Relaxed surfaces of Gd4S3Si2O7 (I41/amd)

Miller indices refer to the conventional cell with roughly a = 11.8 Å, c = 13.8 Å. A slab's termination, or an adsorbate's site, needn't be the most stable one. Unless it was free, the lattice is the bulk crystal's, which may come from another functional.

A (001) slab (32 Gd, 56 O, 24 S and 16 Si atoms), relaxed in r2SCAN:
128
Lattice="11.7746 0 0 0 11.7746 0 0 0 29.2079" pbc="T T F"
S 2.514 4.709 7.894
S 9.261 4.709 7.894
O 1.534 7.553 8.266
O 10.24 7.553 8.266
O 1.871 10.427 8.353
O 9.903 10.427 8.353
O 5.887 0.175 8.698
Gd 0 5.804 8.684
O 5.887 5.77 8.825
S 5.887 8.864 8.896
O 5.887 2.984 8.954
Si 1.523 8.962 9.006
Si 10.251 8.962 9.006
S 0 2.562 9.218
Gd 0 11.657 9.203
Gd 3.779 6.696 9.329
Gd 7.996 6.696 9.329
Gd 3.98 10.799 9.478
Gd 7.794 10.799 9.478
Si 5.887 1.501 9.645
O 0 9.24 9.629
Si 5.887 4.434 9.73
Gd 2.667 3.124 9.963
Gd 9.107 3.124 9.963
O 2.74 8.812 10.112
O 9.035 8.812 10.112
O 4.404 1.33 10.369
O 7.371 1.33 10.369
O 4.471 4.549 10.553
O 7.304 4.549 10.553
S 1.713 5.788 11.133
S 10.062 5.788 11.133
S 1.764 11.658 11.28
S 10.01 11.658 11.28
O 4.467 7.198 11.624
O 7.308 7.198 11.624
O 4.507 10.457 11.697
O 7.268 10.457 11.697
O 2.708 2.917 12.267
O 9.067 2.917 12.267
Si 5.887 7.345 12.382
Gd 2.763 8.806 12.395
Gd 9.012 8.806 12.395
Si 5.887 10.269 12.525
O 0 3.059 12.589
S 5.887 2.869 12.805
Gd 3.874 4.953 12.848
Gd 7.901 4.953 12.848
S 0 8.719 12.847
Gd 3.866 0.916 12.853
Gd 7.909 0.916 12.853
O 5.887 8.781 13.169
Si 1.457 2.944 13.326
Si 10.318 2.944 13.326
Gd 0 5.964 13.301
O 5.887 6.092 13.441
Gd 0 11.519 13.448
O 5.887 11.506 13.579
O 1.578 1.515 14.067
O 10.197 1.515 14.067
O 1.689 4.364 14.079
O 10.085 4.364 14.079
S 3.013 7.095 14.614
S 8.762 7.095 14.614
S 2.874 10.566 14.594
S 8.9 10.566 14.594
O 4.198 1.523 15.129
O 7.577 1.523 15.129
O 4.31 4.372 15.14
O 7.465 4.372 15.14
O 0 6.156 15.629
Gd 5.887 6.142 15.76
O 0 11.57 15.767
Si 4.431 2.943 15.882
Si 7.344 2.943 15.882
Gd 5.887 11.698 15.906
O 0 8.881 16.038
Gd 2.013 0.934 16.36
Gd 9.761 0.934 16.36
S 0 3.019 16.403
Gd 2.022 4.972 16.355
Gd 9.753 4.972 16.355
S 5.887 8.942 16.361
O 5.887 2.828 16.619
Si 0 7.393 16.683
Gd 3.125 8.856 16.813
Gd 8.65 8.856 16.813
Si 0 10.317 16.825
O 3.18 2.97 16.941
O 8.595 2.97 16.941
O 1.38 7.205 17.511
O 10.394 7.205 17.511
O 1.42 10.463 17.584
O 10.354 10.463 17.584
S 4.123 6.004 17.928
S 7.652 6.004 17.928
S 4.175 0.099 18.075
S 7.6 0.099 18.075
O 1.417 1.338 18.655
O 10.358 1.338 18.655
O 1.484 4.557 18.839
O 10.291 4.557 18.839
O 3.148 8.85 19.096
O 8.627 8.85 19.096
Gd 3.22 2.764 19.245
Gd 8.554 2.764 19.245
Si 0 1.453 19.478
Si 0 4.387 19.563
O 5.887 8.422 19.579
Gd 1.907 6.863 19.73
Gd 9.868 6.863 19.73
Gd 2.108 10.966 19.879
Gd 9.666 10.966 19.879
S 5.887 3.326 19.989
Gd 5.887 6.005 20.005
Si 4.364 8.7 20.202
Si 7.411 8.7 20.202
O 0 2.903 20.254
S 0 8.798 20.312
O 0 0.118 20.383
Gd 5.887 0.083 20.524
O 0 5.712 20.51
O 4.016 7.235 20.855
O 7.758 7.235 20.855
O 4.353 10.109 20.942
O 7.421 10.109 20.942
S 3.373 1.178 21.314
S 8.401 1.178 21.314

A (001) slab (32 Gd, 56 O, 24 S and 16 Si atoms, net moment 1.5 μB), relaxed in r2SCAN with the first 54 atoms held:
128
Lattice="11.7746 0 0 0 11.7746 0 0 0 28.6231" pbc="T T F"
Gd 0 0.159 11.834
Gd 0 5.728 11.834
Si 1.469 8.831 11.902
Si 10.306 8.831 11.902
O 5.887 2.944 11.978
S 0 2.944 12.291
Gd 3.866 6.809 12.291
Gd 7.909 6.809 12.291
S 5.887 8.831 12.291
Gd 3.866 10.853 12.291
Gd 7.909 10.853 12.291
O 0 8.831 12.604
Si 5.887 1.475 12.679
Gd 2.785 2.944 12.747
Gd 8.99 2.944 12.747
Si 5.887 4.413 12.679
O 2.71 8.831 12.973
O 9.064 8.831 12.973
O 4.463 1.286 13.434
O 7.311 1.286 13.434
O 4.463 4.602 13.434
O 7.311 4.602 13.434
S 1.735 0 14.019
S 10.04 0 14.019
S 1.735 5.887 14.019
S 10.04 5.887 14.019
O 4.463 7.173 14.604
O 7.311 7.173 14.604
O 4.463 10.489 14.604
O 7.311 10.489 14.604
O 2.71 2.944 15.065
O 9.064 2.944 15.065
Gd 2.785 8.831 15.291
Gd 8.99 8.831 15.291
O 0 2.944 15.435
Si 5.887 7.362 15.359
Si 5.887 10.3 15.359
Gd 3.866 0.922 15.748
Gd 7.909 0.922 15.748
S 5.887 2.944 15.748
Gd 3.866 4.965 15.748
Gd 7.909 4.965 15.748
S 0 8.831 15.748
Si 1.469 2.944 16.136
Si 10.306 2.944 16.136
O 5.887 8.831 16.061
Gd 0 6.046 16.204
Gd 0 11.616 16.204
O 5.887 6.12 16.43
O 5.887 11.541 16.43
O 1.658 1.519 16.891
O 10.117 1.519 16.891
O 1.658 4.368 16.891
O 10.117 4.368 16.891
O 10.273 1.066 7.653
O 1.401 1.301 7.682
O 1.401 4.586 7.683
O 10.273 4.822 7.654
O 8.669 8.831 8.033
O 3.069 8.831 8.127
S 6.058 2.944 8.248
O 5.847 8.83 8.205
Gd 3.036 2.943 8.317
S 11.772 8.831 8.318
Si 11.714 1.392 8.358
Gd 8.944 2.944 8.441
Si 11.714 4.496 8.358
O 11.468 2.944 8.918
Gd 2.072 6.803 8.869
Gd 9.776 6.897 8.866
Si 7.319 8.831 8.947
Gd 9.776 10.765 8.866
Gd 2.072 10.859 8.869
Si 4.418 8.831 9.029
Gd 5.797 0.306 9.42
Gd 5.796 5.582 9.42
O 0.005 0.216 9.515
O 0.006 5.671 9.516
O 7.452 7.365 9.688
O 7.452 10.297 9.687
O 4.298 7.4 9.824
O 4.298 10.262 9.823
S 3.09 1.222 10.465
S 8.713 1.177 10.46
S 3.09 4.665 10.465
S 8.714 4.71 10.461
O 1.641 7.442 11.063
O 10.124 7.45 11.062
O 1.641 10.22 11.063
O 10.123 10.211 11.06
O 5.886 0.221 11.618
O 5.886 5.667 11.618
S 2.852 7.087 17.343
S 8.958 7.075 17.299
S 2.896 10.546 17.331
S 8.979 10.616 17.282
O 4.27 1.497 18.023
O 7.522 1.577 18.019
O 4.211 4.318 17.977
O 7.522 4.424 18.113
O 11.751 6.079 18.443
O 0.044 11.564 18.432
Si 4.362 2.921 18.822
Gd 5.755 5.941 18.77
Gd 5.877 11.598 18.799
Si 7.351 2.962 18.863
O 11.369 8.824 18.898
S 6.021 8.638 19.045
Gd 2.148 0.798 19.235
Gd 9.771 4.903 19.171
Gd 9.679 0.932 19.28
Gd 2.04 4.983 19.25
O 5.848 2.998 19.534
Si 11.622 7.314 19.546
Si 11.751 10.322 19.516
S 11.723 2.964 19.64
Gd 8.944 9.03 19.602
O 3.053 2.897 19.757
Gd 3.025 8.721 19.83
O 8.62 2.983 19.861
O 1.414 10.323 20.189
O 10.208 6.965 20.257
O 1.267 7.285 20.262
O 10.42 10.683 20.335
S 7.685 11.353 20.638
S 3.961 6.187 20.668
S 6.884 7.679 20.697
S 4.094 11.246 20.688

A (101) slab (32 Gd, 56 O, 24 S and 16 Si atoms), relaxed in r2SCAN:
128
Lattice="10.8223 0 0 4.4171 9.8799 0 0 0 33.3097" pbc="T T F"
S 7.785 3.467 7.815
O 7.199 6.488 8.292
O 5.506 8.841 8.27
S 11.472 3.647 8.689
Si 6.716 7.924 8.813
O 8.035 8.941 8.81
S 4.274 2.494 8.931
Gd 9.36 5.481 8.873
S 11.652 7.298 9.042
Gd 6.893 1.381 9.111
O 3.883 5.983 9.108
Gd 1.815 1.3 9.288
Gd 5.78 4.864 9.408
Gd 14.407 8.105 9.442
Gd 2.29 5.065 10.343
Si 8.657 9.112 10.315
O 5.604 0.101 10.476
O 8.44 0.108 10.475
O 10.965 0.368 10.514
O 8.096 4.957 10.649
O 6.685 2.83 10.819
S 6.03 7.44 10.84
O 9.314 2.547 10.892
O 9.064 7.688 10.934
O 3.133 0.197 11.025
Si 9.617 0.972 11.213
Si 8.07 3.484 11.363
O 4.553 4.497 11.432
O 13.635 7.36 11.472
Gd 11.318 8.377 11.691
Gd 4.652 1.96 11.816
S 1.89 2.682 11.997
S 10.932 5.612 12.379
Gd 8.208 6.35 12.619
Gd 5.864 9.81 12.647
O 10.006 0.925 12.799
O 8.284 3.837 12.928
Si 4.721 4.837 13.002
Si 13.984 7.308 13.054
S 6.915 0.968 13.276
O 6.094 5.532 13.527
O 3.488 5.778 13.484
O 3.743 0.687 13.632
O 9.716 8.149 13.555
O 4.38 8.221 13.614
Gd 10.557 3.233 13.688
O 4.721 3.37 13.732
O 12.64 7.922 13.746
O 7.192 8.22 13.88
Si 8.552 9.091 14.185
Gd 6.904 3.384 14.83
Gd 13.477 9.874 14.827
Gd 11.069 6.957 15.159
S 0.999 0.829 15.276
Gd 3.352 2.37 15.324
O 9.046 2.399 15.256
Gd 5.737 7.122 15.339
S 8.526 5.708 15.397
S 12.323 4.455 15.54
O 8.9 9.277 15.767
O 5.594 1.765 16.07
O 11.518 9.241 16.051
Si 5.75 0.184 16.413
S 5.038 4.707 16.627
S 14.178 7.751 16.683
Si 9.048 2.394 16.896
O 9.205 0.813 17.239
O 7.698 3.217 17.259
O 10.315 3.181 17.543
S 6.893 8.003 17.769
S 10.69 6.75 17.913
Gd 0.624 0.208 17.985
S 2.977 1.749 18.034
Gd 2.656 5.336 17.97
O 5.753 0.179 18.054
Gd 8.147 5.501 18.151
Gd 5.739 2.583 18.483
Gd 12.312 9.073 18.479
Si 10.664 3.367 19.124
O 12.023 4.238 19.43
O 6.576 4.536 19.563
O 14.495 9.088 19.578
Gd 8.658 9.225 19.622
O 11.056 1.891 19.678
O 4.014 4.236 19.696
O 9.499 4.309 19.754
O 4.906 6.68 19.825
O 13.122 6.926 19.783
S 7.884 1.61 20.033
Si 5.232 5.15 20.256
Si 3.672 7.621 20.308
O 10.931 8.621 20.382
O 4.793 1.653 20.511
Gd 2.529 2.648 20.662
Gd 11.008 6.107 20.69
S 8.283 6.846 20.931
S 6.503 9.776 21.313
Gd 10.146 0.618 21.494
Gd 7.898 4.081 21.619
O 5.581 5.098 21.838
O 3.84 7.961 21.878
Si 11.146 8.974 21.947
Si 5.182 1.606 22.097
O 11.666 2.381 22.285
O 5.484 0.031 22.418
O 10.152 4.77 22.376
S 2.363 5.018 22.47
O 12.531 9.628 22.49
O 11.119 7.501 22.661
O 3.834 2.21 22.796
O 6.359 2.47 22.835
O 9.195 2.477 22.833
Si 10.559 3.346 22.994
Gd 6.104 7.393 22.966
Gd 4.809 4.353 23.867
Gd 13.436 7.594 23.902
Gd 2.161 1.278 24.021
Gd 7.906 1.197 24.199
O 4.511 6.475 24.201
S 7.563 5.16 24.268
S 10.525 0.083 24.378
Gd 9.856 6.977 24.437
O 11.181 3.517 24.5
Si 12.5 4.534 24.497
S 7.744 8.811 24.621
O 2.888 3.617 25.04
O 12.017 5.97 25.018
S 11.431 8.991 25.495
